Relaxed structures from a DFT study of Cl at the Σ3 (111)[1-10] symmetric tilt grain boundary (coherent twin) in fcc Cu

They can include metastable forms and reference structures, such as a clean host or a free molecule. Learned potentials proposed many of the starting structures, and made any amorphous part.

A bicrystal and its third vector (ClCu143), relaxed in r2SCAN:
144
Lattice="7.5851 -4.3793 0.0001 7.5851 4.3793 0.0001 0.0003 -0.0002 24.8369" pbc="T T T"
Cu 5.039 -2.18 0.001
Cu 7.567 -2.18 -0.002
Cu 10.096 -2.181 -0.002
Cu 1.248 0.01 -0.002
Cu 3.775 0.01 -0.002
Cu 6.303 0.011 0.001
Cu 8.832 0.009 0.001
Cu 11.362 0.009 0.002
Cu 13.89 0.01 0.001
Cu 5.042 2.2 -0.002
Cu 7.569 2.2 0.002
Cu 10.097 2.198 -0.002
Cu 6.304 -2.909 2.068
Cu 8.832 -2.909 2.064
Cu 2.512 -0.723 2.063
Cu 5.038 -0.719 2.065
Cu 7.567 -0.721 2.068
Cu 10.097 -0.724 2.066
Cu 12.627 -0.72 2.068
Cu 3.779 1.47 2.063
Cu 6.306 1.471 2.068
Cu 8.834 1.468 2.068
Cu 11.36 1.467 2.068
Cu 7.572 3.661 2.066
Cu 7.569 -3.639 4.128
Cu 3.777 -1.452 4.127
Cu 8.832 -1.451 4.127
Cu 11.364 -1.451 4.127
Cu 6.3 -1.448 4.128
Cu 2.513 0.739 4.117
Cu 5.043 0.74 4.127
Cu 7.57 0.739 4.128
Cu 10.098 0.732 4.128
Cu 12.626 0.739 4.128
Cu 6.311 2.932 4.128
Cu 8.835 2.927 4.127
Cu 5.043 -2.184 6.196
Cu 7.557 -2.174 6.177
Cu 10.101 -2.18 6.183
Cu 1.249 0.006 6.183
Cu 3.782 0.006 6.183
Cu 6.309 0.009 6.196
Cu 8.835 0.007 6.196
Cu 11.367 0.007 6.196
Cu 13.892 0.009 6.196
Cu 5.059 2.206 6.178
Cu 7.573 2.195 6.196
Cu 10.101 2.18 6.177
Cu 8.802 -2.892 8.199
Cu 2.516 -0.763 8.2
Cu 3.815 1.487 8.2
Cu 6.306 -2.912 8.266
Cu 5.048 -0.725 8.263
Cu 7.571 -0.72 8.266
Cu 10.102 -0.719 8.263
Cu 12.631 -0.721 8.266
Cu 6.312 1.467 8.266
Cu 8.836 1.464 8.266
Cu 11.368 1.464 8.266
Cu 7.57 3.654 8.263
Cu 7.503 -3.641 10.349
Cu 3.815 -1.515 10.349
Cu 8.801 -1.393 10.349
Cu 11.404 -1.394 10.349
Cu 5.115 0.738 10.349
Cu 8.805 2.864 10.349
Cu 6.307 -1.452 10.352
Cl 2.512 0.739 10.413
Cu 7.574 0.736 10.352
Cu 10.102 0.734 10.352
Cu 12.631 0.736 10.352
Cu 6.312 2.927 10.353
Cu 5.045 -2.188 12.443
Cu 7.564 -2.177 12.45
Cu 6.313 0.01 12.443
Cu 8.835 0.007 12.443
Cu 11.371 0.007 12.443
Cu 13.892 0.009 12.443
Cu 5.055 2.201 12.449
Cu 7.576 2.191 12.443
Cu 10.103 2.185 12.449
Cu 10.103 -2.137 12.516
Cu 1.213 -0.017 12.516
Cu 3.823 -0.017 12.514
Cu 7.567 -3.633 14.529
Cu 3.776 -1.463 14.529
Cu 8.826 -1.452 14.529
Cu 11.378 -1.452 14.529
Cu 6.301 -1.448 14.524
Cu 2.517 0.737 14.528
Cu 5.052 0.746 14.529
Cu 7.574 0.736 14.517
Cu 10.102 0.727 14.524
Cu 12.631 0.737 14.517
Cu 6.318 2.931 14.524
Cu 8.843 2.916 14.529
Cu 6.308 -2.912 16.584
Cu 8.836 -2.912 16.591
Cu 2.516 -0.723 16.591
Cu 5.042 -0.721 16.585
Cu 7.572 -0.722 16.584
Cu 10.102 -0.726 16.585
Cu 12.63 -0.722 16.585
Cu 3.78 1.467 16.591
Cu 6.309 1.467 16.585
Cu 8.837 1.466 16.585
Cu 11.365 1.467 16.585
Cu 7.576 3.658 16.585
Cu 5.044 -2.181 18.646
Cu 7.571 -2.182 18.648
Cu 6.308 0.007 18.646
Cu 8.838 0.007 18.646
Cu 11.364 0.007 18.646
Cu 13.894 0.007 18.646
Cu 5.045 2.198 18.649
Cu 7.572 2.198 18.646
Cu 10.101 2.196 18.649
Cu 10.101 -2.182 18.652
Cu 1.251 0.007 18.652
Cu 3.78 0.007 18.652
Cu 7.57 -3.641 20.71
Cu 3.78 -1.453 20.711
Cu 6.306 -1.451 20.709
Cu 8.835 -1.451 20.71
Cu 11.364 -1.45 20.711
Cu 2.515 0.738 20.713
Cu 5.044 0.738 20.711
Cu 7.572 0.739 20.706
Cu 10.1 0.737 20.711
Cu 12.627 0.737 20.706
Cu 6.307 2.928 20.711
Cu 8.834 2.927 20.711
Cu 6.304 -2.91 22.769
Cu 8.833 -2.91 22.771
Cu 2.513 -0.722 22.771
Cu 5.041 -0.721 22.771
Cu 7.569 -0.72 22.769
Cu 10.098 -0.722 22.772
Cu 12.628 -0.721 22.77
Cu 3.778 1.469 22.771
Cu 6.308 1.469 22.77
Cu 8.834 1.467 22.77
Cu 11.363 1.466 22.77
Cu 7.571 3.659 22.772

A bicrystal and its third vector (ClCu71), relaxed in r2SCAN:
72
Lattice="5.0567 4.3793 0.0001 -2.5284 4.3793 -0.0014 0.0048 -0.005 24.9279" pbc="T T T"
Cu 1.258 1.47 2.055
Cu -0.007 3.655 2.055
Cu 2.52 3.655 2.059
Cu 1.257 5.847 2.059
Cu 3.785 5.844 2.057
Cu 2.52 8.037 2.055
Cu 0.002 0.735 4.114
Cu -1.268 2.926 4.113
Cu 1.264 2.926 4.124
Cu -0.001 5.114 4.116
Cu 2.525 5.112 4.12
Cu 1.263 7.305 4.122
Cu -0.007 2.188 6.159
Cu 2.537 2.196 6.185
Cu -1.262 4.382 6.186
Cu 1.271 4.384 6.187
Cu 3.797 4.385 6.191
Cu 2.541 6.575 6.178
Cu 1.24 1.479 8.205
Cu 0.003 3.62 8.211
Cu 1.301 5.86 8.21
Cu 2.535 3.654 8.268
Cu 3.798 5.841 8.279
Cu 2.533 8.03 8.269
Cu -0.031 0.743 10.381
Cu -1.292 2.857 10.39
Cu 1.266 2.92 10.366
Cu 2.573 5.093 10.377
Cu 1.305 7.354 10.369
Cl -0.003 5.109 10.484
Cu 0 2.178 12.514
Cu 3.801 4.375 12.486
Cu 2.538 6.56 12.506
Cu 2.535 2.219 12.568
Cu -1.3 4.345 12.579
Cu 1.306 4.349 12.577
Cu 0 0.719 14.599
Cu -1.253 2.908 14.605
Cu 1.262 2.901 14.607
Cu 0.009 5.1 14.595
Cu 2.543 5.106 14.595
Cu 1.279 7.288 14.591
Cu 1.269 1.45 16.666
Cu 0.008 3.642 16.665
Cu 2.532 3.641 16.654
Cu 1.268 5.829 16.663
Cu 3.799 5.833 16.659
Cu 2.531 8.018 16.662
Cu 0 2.182 18.727
Cu 2.53 2.185 18.724
Cu -1.262 4.372 18.723
Cu 1.267 4.371 18.727
Cu 3.793 4.373 18.72
Cu 2.53 6.561 18.724
Cu -0.001 0.725 20.787
Cu -1.266 2.914 20.79
Cu 1.263 2.914 20.789
Cu 0 5.104 20.785
Cu 2.529 5.104 20.788
Cu 1.265 7.295 20.785
Cu 1.262 1.456 22.849
Cu 2.527 3.646 22.849
Cu 1.263 5.837 22.849
Cu 3.789 5.835 22.849
Cu -0.002 3.649 22.851
Cu 2.528 8.027 22.851
Cu -0.009 2.192 24.915
Cu 2.523 2.192 24.916
Cu -1.27 4.384 24.919
Cu 1.259 4.384 24.918
Cu 3.785 4.381 24.915
Cu 2.522 6.574 24.919
